Relaxed crystal structures

BN (Amm2), relaxed in r2SCAN:
{"group": "Amm2", "cell": {"a": 2.5, "b": 13.012, "c": 11.475}, "sites": [["B", "2a", 0, 0, 0], ["N", "2b", 0.5, 0, 0.9158], ["N", "4d", 0, 0.0985, 0.0717], ["B", "4e", 0.5, 0.1415, 0.1089], ["N", "4e", 0.5, 0.2322, 0.1848], ["B", "4d", 0, 0.2752, 0.2219], ["N", "4d", 0, 0.3648, 0.2995], ["B", "4e", 0.5, 0.4066, 0.3383]]}

Si2BON3 (P21/m), relaxed in r2SCAN:
{"group": "P2_1/m", "cell": {"a": 7.987, "b": 2.764, "c": 8.321, "beta": 126.95}, "sites": [["B", "2e", 0.8369, 0.25, 0.1289], ["Si", "2e", 0.3788, 0.25, 0.2291], ["Si", "2e", 0.8166, 0.25, 0.5917], ["N", "2e", 0.0299, 0.25, 0.3314], ["N", "2e", 0.2465, 0.25, 0.9705], ["N", "2e", 0.6918, 0.25, 0.7056], ["O", "2e", 0.6339, 0.25, 0.3493]]}
